Relaxed structures from a DFT study of Al on Si's site next to P on Si's site in HfSiO4 (I41/amd)

They can include metastable forms, forms that only their symmetry keeps from distorting, and reference structures, such as a clean host or a free molecule. Many lattices were held, and may come from another functional. Learned potentials proposed many of the starting structures, and made any amorphous part.

A supercell with the defect (1 Al, 16 Hf, 64 O, 1 P and 14 Si atoms), relaxed in r2SCAN:
96
Lattice="-6.5812 -6.5812 -5.9708 -6.5812 6.5812 5.9708 -6.5812 6.5812 -5.9708" pbc="T T T"
O -13.162 0.422 -10.807
Si -13.163 1.636 -9.715
O -14.382 1.632 -8.644
O -11.943 1.632 -8.644
Hf -9.878 1.64 -8.202
O -9.891 -2.854 -7.783
O -9.881 -0.435 -7.783
O -16.45 3.725 -7.796
O -9.875 3.725 -7.796
O -13.163 3.724 -7.187
Si -9.88 -1.646 -6.703
Hf -13.163 1.649 -6.702
Si -16.455 4.936 -6.714
Si -9.87 4.936 -6.714
O -11.072 1.642 -6.316
O -8.649 1.65 -6.295
O -17.687 4.935 -5.658
O -8.639 4.935 -5.657
O -11.082 -1.655 -5.605
O -8.659 -1.644 -5.634
O -15.25 4.945 -5.635
O -11.076 4.943 -5.635
Hf -13.163 4.906 -5.251
Hf -6.581 -1.647 -5.231
Si -9.873 1.645 -5.22
Hf -6.582 4.937 -5.195
O -13.163 0.367 -4.901
O -13.163 2.898 -4.919
O -6.581 -3.714 -4.805
O -6.581 0.433 -4.822
O -6.581 2.859 -4.85
O -13.162 7.017 -4.811
O -9.886 0.425 -4.147
O -9.879 2.863 -4.147
O -16.435 7.008 -4.129
O -9.891 7.008 -4.129
Hf -9.838 -1.639 -3.716
Al -13.162 1.643 -3.736
Si -6.581 1.653 -3.742
Hf -16.442 4.93 -3.727
Hf -9.883 4.93 -3.727
Si -13.163 8.23 -3.737
O -7.793 -1.625 -3.335
O -5.369 -1.625 -3.334
O -14.38 4.926 -3.313
O -11.945 4.926 -3.313
O -7.794 4.916 -3.339
O -5.369 4.917 -3.339
O -7.796 1.654 -2.669
O -5.366 1.655 -2.668
O -14.372 8.223 -2.646
O -11.953 8.223 -2.646
O -14.417 1.649 -2.548
O -11.907 1.648 -2.548
Si -6.581 -1.631 -2.254
Si -6.581 4.918 -2.263
Hf -9.896 1.65 -2.211
Hf -3.266 1.65 -2.211
Si -13.163 4.933 -2.249
Hf -9.866 8.221 -2.232
O -9.858 -0.437 -1.826
O -3.302 -0.437 -1.825
O -9.853 3.728 -1.812
O -9.862 6.146 -1.812
O -13.163 10.334 -1.253
O -6.581 -0.425 -1.174
O -6.582 3.718 -1.173
O -13.163 6.149 -1.167
O -6.581 6.138 -1.21
O -13.163 3.742 -1.145
Hf -6.581 1.64 -0.751
Hf -13.162 1.686 -0.778
Hf -13.163 8.187 -0.761
Si -9.864 4.935 -0.733
O -11.083 1.642 -0.28
O -8.65 1.648 -0.32
O -4.512 1.647 -0.32
O -2.079 1.642 -0.28
O -11.094 8.231 -0.324
O -8.673 8.224 -0.346
O -11.085 4.937 0.337
O -8.662 4.926 0.366
Hf -6.581 4.963 0.673
Si -9.856 1.646 0.768
Si -3.307 1.646 0.768
Si -9.87 8.226 0.751
O -6.581 2.883 1.18
O -9.847 2.867 1.842
O -3.315 2.866 1.842
O -9.858 7.006 1.824
O -9.865 9.444 1.823
Hf -9.906 4.942 2.254
O -7.76 4.944 2.742
O -5.402 4.944 2.742
P -6.581 4.936 3.729
O -6.582 6.096 4.741

A supercell with the defect (1 Al, 16 Hf, 64 O, 1 P and 14 Si atoms), relaxed in HSE06:
96
Lattice="-6.5812 -6.5812 -5.9708 -6.5812 6.5812 5.9708 -6.5812 6.5812 -5.9708" pbc="T T T"
O -13.162 0.425 -10.808
Si -13.162 1.637 -9.715
O -14.379 1.633 -8.642
O -11.945 1.633 -8.642
Hf -9.878 1.64 -8.203
O -9.889 -2.851 -7.785
O -9.881 -0.438 -7.785
O -16.449 3.728 -7.798
O -9.876 3.728 -7.798
O -13.162 3.728 -7.184
Si -9.88 -1.646 -6.704
Hf -13.162 1.65 -6.701
Si -16.455 4.935 -6.714
Si -9.87 4.936 -6.714
O -11.068 1.643 -6.319
O -8.652 1.649 -6.297
O -17.684 4.934 -5.654
O -8.641 4.934 -5.655
O -11.08 -1.654 -5.604
O -8.661 -1.644 -5.632
O -15.252 4.942 -5.633
O -11.073 4.943 -5.633
Hf -13.162 4.903 -5.252
Hf -6.581 -1.647 -5.231
Si -9.873 1.645 -5.22
Hf -6.581 4.937 -5.192
O -13.163 0.369 -4.907
O -13.162 2.896 -4.923
O -6.581 2.856 -4.85
O -6.582 -3.716 -4.806
O -6.581 0.436 -4.824
O -13.162 7.02 -4.814
O -9.886 0.427 -4.145
O -9.88 2.86 -4.146
O -16.436 7.011 -4.128
O -9.89 7.011 -4.128
Hf -9.836 -1.639 -3.716
Al -13.163 1.642 -3.736
Si -6.581 1.653 -3.742
Hf -16.441 4.929 -3.727
Hf -9.884 4.929 -3.728
Si -13.162 8.23 -3.738
O -7.791 -1.624 -3.337
O -5.372 -1.624 -3.337
O -14.377 4.925 -3.315
O -11.948 4.926 -3.315
O -7.791 4.917 -3.341
O -5.371 4.917 -3.341
O -7.793 1.654 -2.666
O -5.369 1.654 -2.666
O -14.37 8.221 -2.644
O -11.955 8.221 -2.644
O -14.415 1.648 -2.543
O -11.91 1.648 -2.543
Si -6.581 -1.629 -2.254
Si -6.581 4.918 -2.263
Hf -9.899 1.65 -2.21
Hf -3.264 1.65 -2.21
Si -13.162 4.934 -2.249
Hf -9.865 8.221 -2.232
O -9.86 -0.44 -1.827
O -3.304 -0.44 -1.827
O -9.855 3.73 -1.815
O -9.863 6.143 -1.815
O -13.162 10.336 -1.252
O -6.581 -0.427 -1.172
O -6.582 3.721 -1.172
O -13.162 6.146 -1.165
O -6.581 6.134 -1.208
O -13.162 3.745 -1.143
Hf -6.581 1.639 -0.751
Hf -13.163 1.688 -0.779
Hf -13.162 8.184 -0.761
Si -9.864 4.935 -0.733
O -11.08 1.645 -0.282
O -8.652 1.649 -0.322
O -4.51 1.649 -0.322
O -2.083 1.644 -0.282
O -11.092 8.229 -0.326
O -8.675 8.223 -0.348
O -11.083 4.937 0.339
O -8.665 4.927 0.367
Hf -6.582 4.966 0.669
Si -9.856 1.647 0.768
Si -3.307 1.647 0.769
Si -9.871 8.226 0.751
O -6.581 2.88 1.177
O -9.849 2.864 1.845
O -3.314 2.864 1.845
O -9.858 7.008 1.825
O -9.864 9.441 1.825
Hf -9.909 4.943 2.254
O -7.758 4.945 2.742
O -5.405 4.946 2.742
P -6.581 4.936 3.729
O -6.581 6.093 4.743

A supercell with the defect (1 Al, 16 Hf, 64 O, 1 P and 14 Si atoms), relaxed in PBEsol:
96
Lattice="-6.5812 -6.5812 -5.9708 -6.5812 6.5812 5.9708 -6.5812 6.5812 -5.9708" pbc="T T T"
O -13.163 0.421 -10.817
Si -13.163 1.636 -9.715
O -14.384 1.632 -8.634
O -11.941 1.632 -8.634
Hf -9.878 1.64 -8.203
O -9.892 -2.856 -7.793
O -9.881 -0.433 -7.793
O -16.449 3.722 -7.805
O -9.876 3.722 -7.805
O -13.163 3.722 -7.178
Si -9.88 -1.646 -6.703
Hf -13.163 1.648 -6.704
Si -16.454 4.936 -6.714
Si -9.871 4.936 -6.714
O -11.074 1.642 -6.326
O -8.648 1.65 -6.305
O -11.084 -1.655 -5.595
O -8.657 -1.644 -5.625
O -17.688 4.934 -5.647
O -15.246 4.944 -5.625
O -11.079 4.944 -5.625
O -8.637 4.934 -5.647
Hf -13.163 4.906 -5.251
Hf -6.581 -1.646 -5.231
Si -9.874 1.645 -5.22
Hf -6.581 4.937 -5.196
O -13.163 0.367 -4.909
O -13.162 2.899 -4.927
O -6.581 2.861 -4.86
O -6.582 -3.711 -4.813
O -6.581 0.432 -4.831
O -13.162 7.014 -4.821
O -9.888 0.423 -4.137
O -9.879 2.865 -4.138
O -16.435 7.006 -4.121
O -9.891 7.005 -4.121
Hf -9.839 -1.639 -3.716
Al -13.163 1.644 -3.736
Si -6.582 1.654 -3.742
Hf -16.443 4.93 -3.727
Hf -9.882 4.93 -3.727
Si -13.163 8.229 -3.738
O -7.795 -1.623 -3.344
O -5.368 -1.624 -3.344
O -14.382 4.926 -3.323
O -11.943 4.926 -3.323
O -7.796 4.917 -3.348
O -5.366 4.916 -3.348
O -7.799 1.655 -2.659
O -5.364 1.655 -2.659
O -14.375 8.222 -2.637
O -11.95 8.222 -2.637
O -14.418 1.648 -2.541
O -11.908 1.648 -2.541
Si -6.581 -1.629 -2.254
Si -6.581 4.919 -2.263
Hf -9.897 1.65 -2.212
Hf -3.266 1.65 -2.211
Si -13.163 4.933 -2.249
Hf -9.866 8.221 -2.232
O -9.859 -0.435 -1.834
O -3.305 -0.435 -1.834
O -9.852 3.726 -1.823
O -9.863 6.148 -1.822
O -6.582 -0.422 -1.164
O -6.582 3.716 -1.163
O -13.163 6.15 -1.157
O -6.581 6.141 -1.2
O -13.162 10.331 -1.241
O -13.162 3.74 -1.135
Hf -6.582 1.641 -0.751
Hf -13.163 1.685 -0.777
Hf -13.163 8.187 -0.762
Si -9.864 4.935 -0.733
O -8.669 8.223 -0.355
O -11.086 1.643 -0.289
O -8.648 1.649 -0.33
O -4.515 1.649 -0.33
O -2.077 1.643 -0.289
O -11.096 8.231 -0.334
O -11.088 4.937 0.346
O -8.66 4.926 0.376
Hf -6.582 4.963 0.675
Si -9.856 1.646 0.768
Si -3.308 1.646 0.768
Si -9.87 8.226 0.751
O -6.581 2.885 1.17
O -9.857 7.004 1.834
O -9.865 9.446 1.833
O -9.847 2.869 1.852
O -3.316 2.869 1.852
Hf -9.906 4.942 2.255
O -7.764 4.945 2.73
O -5.4 4.945 2.73
P -6.581 4.937 3.729
O -6.581 6.1 4.753

A supercell with the defect (1 Al, 16 Hf, 64 O, 1 P and 14 Si atoms), relaxed in RPBE:
96
Lattice="-6.5812 -6.5812 -5.9708 -6.5812 6.5812 5.9708 -6.5812 6.5812 -5.9708" pbc="T T T"
O -13.163 0.417 -10.807
Si -13.163 1.637 -9.715
O -14.388 1.632 -8.644
O -11.937 1.632 -8.645
Hf -9.878 1.64 -8.203
O -9.892 -2.859 -7.783
O -9.881 -0.429 -7.782
O -16.45 3.719 -7.795
O -9.875 3.719 -7.795
O -13.163 3.717 -7.187
Si -9.88 -1.646 -6.704
Hf -13.162 1.649 -6.702
Si -16.454 4.936 -6.714
Si -9.871 4.936 -6.714
O -11.078 1.643 -6.316
O -8.644 1.651 -6.294
O -17.691 4.934 -5.657
O -8.634 4.934 -5.657
O -11.087 -1.656 -5.605
O -8.653 -1.644 -5.635
O -15.242 4.944 -5.636
O -11.083 4.944 -5.636
Hf -13.162 4.906 -5.25
Hf -6.581 -1.646 -5.231
Si -9.874 1.645 -5.22
Hf -6.581 4.937 -5.194
O -13.163 0.364 -4.897
O -13.162 2.903 -4.914
O -6.582 -3.707 -4.803
O -6.581 0.428 -4.821
O -6.581 2.864 -4.849
O -13.162 7.01 -4.81
O -9.89 0.419 -4.148
O -9.88 2.868 -4.148
O -16.434 7.002 -4.131
O -9.891 7.002 -4.131
Hf -9.839 -1.639 -3.717
Al -13.163 1.644 -3.736
Si -6.581 1.653 -3.742
Hf -16.442 4.929 -3.727
Hf -9.883 4.929 -3.727
Si -13.162 8.229 -3.738
O -7.799 -1.623 -3.334
O -5.364 -1.624 -3.334
O -14.385 4.925 -3.313
O -11.939 4.925 -3.313
O -7.8 4.917 -3.337
O -5.362 4.917 -3.337
O -7.803 1.654 -2.67
O -5.36 1.654 -2.669
O -14.421 1.648 -2.552
O -11.904 1.647 -2.552
O -14.378 8.223 -2.647
O -11.947 8.223 -2.646
Si -6.581 -1.63 -2.253
Si -6.581 4.919 -2.262
Hf -9.897 1.65 -2.212
Hf -3.267 1.65 -2.212
Si -13.162 4.933 -2.249
Hf -9.866 8.221 -2.232
O -9.859 -0.431 -1.824
O -3.304 -0.431 -1.824
O -9.852 3.722 -1.813
O -9.863 6.152 -1.812
O -6.581 -0.419 -1.173
O -6.582 3.712 -1.174
O -6.581 6.146 -1.211
O -13.163 6.153 -1.168
O -13.162 10.327 -1.247
O -13.162 3.737 -1.145
Hf -6.581 1.64 -0.751
Hf -13.163 1.685 -0.778
Hf -13.163 8.188 -0.761
Si -9.864 4.935 -0.733
O -11.09 1.641 -0.279
O -8.644 1.648 -0.32
O -4.519 1.648 -0.32
O -2.073 1.641 -0.279
O -11.1 8.232 -0.323
O -8.665 8.223 -0.345
O -11.091 4.937 0.336
O -8.657 4.925 0.366
Hf -6.581 4.963 0.674
Si -9.856 1.646 0.768
Si -3.307 1.646 0.768
Si -9.87 8.226 0.751
O -6.581 2.889 1.18
O -9.846 2.872 1.841
O -3.317 2.872 1.841
O -9.855 7 1.823
O -9.864 9.449 1.823
Hf -9.905 4.942 2.254
O -7.768 4.946 2.736
O -5.395 4.946 2.735
P -6.581 4.937 3.728
O -6.581 6.105 4.747

A supercell with the defect (1 Al, 30 Hf, 120 O, 1 P and 28 Si atoms), relaxed in r2SCAN:
180
Lattice="9.8718 3.2906 8.9562 3.2906 -9.8718 -8.9562 -3.2906 9.8718 -8.9562" pbc="T T T"
O -0.004 0.426 -16.777
Si -0.006 1.642 -15.69
O 1.208 -1.646 -15.262
O 1.208 1.634 -14.606
Hf 3.28 1.645 -14.18
O 3.291 -0.429 -13.76
O -0.002 3.723 -13.107
Si 3.292 -1.65 -12.689
Hf -0.005 1.645 -12.692
O 2.076 -4.938 -12.279
O 2.071 1.646 -12.275
O 4.496 1.642 -12.27
O 2.078 -1.644 -11.614
O 4.506 -1.644 -11.608
Si 3.291 -4.924 -11.204
Si 3.279 1.645 -11.189
Hf 0.006 4.934 -11.203
O -0.002 0.431 -10.786
O 6.578 0.43 -10.777
O 6.566 2.849 -10.774
O -0.004 2.86 -10.784
O 3.29 -6.123 -10.104
O 3.293 -3.712 -10.121
O 3.291 0.43 -10.114
O 3.288 2.859 -10.116
Hf 3.29 -8.178 -9.739
Hf 3.291 -1.644 -9.702
Si -0.002 1.644 -9.702
Si 6.579 1.64 -9.693
Hf 3.297 4.936 -9.709
O 1.216 -1.661 -9.309
O 5.37 -1.644 -9.286
O 5.363 4.935 -9.274
O -1.221 4.963 -9.313
O 1.214 4.956 -9.311
O 5.371 -4.931 -8.617
O 1.218 1.643 -8.634
O 5.371 1.639 -8.61
O 7.811 1.643 -8.633
O -1.232 8.227 -8.636
Hf 3.292 -4.929 -8.207
Si 6.586 -1.643 -8.212
Hf 3.282 1.646 -8.201
Si 6.571 4.934 -8.19
Si -0.002 4.954 -8.236
O 3.289 -7.003 -7.792
O 3.286 -2.856 -7.788
O 3.284 -0.434 -7.787
O 3.291 3.724 -7.798
O 3.294 6.153 -7.797
O -0.004 3.729 -7.19
O -0.003 6.161 -7.151
O 6.587 -2.856 -7.133
O 6.588 -0.429 -7.134
O 6.566 3.717 -7.115
O 6.565 6.15 -7.115
Hf 6.584 -4.936 -6.711
Si 3.292 -1.645 -6.705
Hf 6.569 1.645 -6.706
Hf -0.001 1.654 -6.702
Si 3.293 4.938 -6.719
Hf 0.009 8.22 -6.704
O 2.074 -4.927 -6.299
O 4.505 -4.927 -6.299
O 2.088 1.642 -6.314
O 4.506 1.639 -6.289
O 8.661 1.642 -6.304
O 2.082 8.23 -6.297
O 4.508 8.23 -6.298
O 8.66 -1.635 -5.657
O 2.086 -1.657 -5.608
O 4.511 -1.643 -5.631
O 2.08 4.948 -5.644
O 4.503 4.934 -5.635
O 8.654 4.926 -5.648
Hf 0.001 4.904 -5.258
Si 3.29 -4.93 -5.224
Hf 6.595 -1.646 -5.232
Si 3.284 1.642 -5.215
Si 9.871 1.643 -5.218
Hf 6.576 4.935 -5.219
Si 3.295 8.229 -5.218
O 0 0.368 -4.903
O -0.003 2.897 -4.921
O 6.579 -6.15 -4.805
O 6.586 -3.72 -4.811
O 6.58 0.429 -4.811
O 6.581 2.856 -4.806
O 0.002 7.016 -4.816
O 6.581 7.019 -4.81
O 3.286 -3.716 -4.142
O 9.879 -3.721 -4.147
O 3.276 0.422 -4.14
O 9.871 0.429 -4.147
O 3.282 2.858 -4.141
O 9.871 2.86 -4.149
O 3.295 7.015 -4.14
O 3.296 9.445 -4.138
Si 6.589 -4.934 -3.73
Hf 9.883 -1.653 -3.737
Hf 3.332 -1.638 -3.714
Al -0.001 1.644 -3.738
Si 6.574 1.641 -3.727
Hf 3.283 4.929 -3.732
Si 6.58 8.237 -3.74
O 5.377 -1.646 -3.317
O 7.801 -1.643 -3.325
O 1.218 4.934 -3.318
O 5.366 4.934 -3.316
O 7.793 4.932 -3.318
O 1.178 -1.639 -3.231
O 5.366 -4.931 -2.662
O 7.796 1.642 -2.659
O 5.37 8.227 -2.653
O 7.792 8.225 -2.659
O 7.796 -4.937 -2.65
O 5.366 1.638 -2.648
O 1.253 1.647 -2.549
Hf 9.9 -4.932 -2.208
Si 6.595 -1.646 -2.238
Hf 9.871 1.642 -2.248
Hf 3.261 1.652 -2.208
Si 6.579 4.922 -2.24
Hf 3.286 8.221 -2.239
O 3.292 -2.854 -1.829
O 9.864 -2.855 -1.82
O 3.305 -0.438 -1.819
O 9.875 -0.433 -1.829
O 3.3 3.729 -1.815
O 3.294 6.154 -1.818
O 6.58 10.332 -1.253
O 6.585 -2.858 -1.162
O 6.584 -0.435 -1.158
O 6.579 3.716 -1.156
O 6.58 6.142 -1.165
Hf 6.582 8.182 -0.77
Si 3.29 -1.647 -0.739
Si 9.872 -1.642 -0.745
Hf 6.574 1.64 -0.749
Si 3.295 4.941 -0.739
O 8.653 1.627 -0.354
O 11.086 -4.943 -0.283
O 2.076 1.64 -0.283
O 4.51 1.643 -0.313
O 4.51 8.233 -0.337
O 4.5 -1.648 0.342
O 8.658 -1.642 0.336
O 11.084 -1.644 0.336
O 4.509 4.939 0.34
O 8.649 4.934 0.322
Hf 6.583 -1.647 0.75
Si 9.87 1.631 0.713
Si 3.3 1.642 0.768
Hf 6.587 4.922 0.76
Hf 6.581 11.524 0.787
O 6.582 7.015 1.144
O 6.578 9.442 1.118
O 6.586 0.426 1.172
O 6.59 2.849 1.173
O 3.303 0.425 1.842
O 9.872 0.429 1.807
O 9.87 2.848 1.774
O 3.304 2.858 1.843
Hf 9.872 -1.647 2.241
Si 6.582 8.235 2.218
Si 6.582 1.637 2.254
O 7.781 4.929 2.642
O 5.365 4.932 2.665
O 5.366 1.643 3.333
O 7.788 1.63 3.35
O 7.791 8.248 3.296
Hf 9.872 1.678 3.651
Si 6.585 4.931 3.74
O 9.87 -0.41 4.154
O 6.594 3.713 4.817
Hf 6.541 1.65 5.244
O 8.692 1.652 5.726
O 8.618 4.936 6.407
P 9.871 1.645 6.714
O 9.871 2.804 7.73
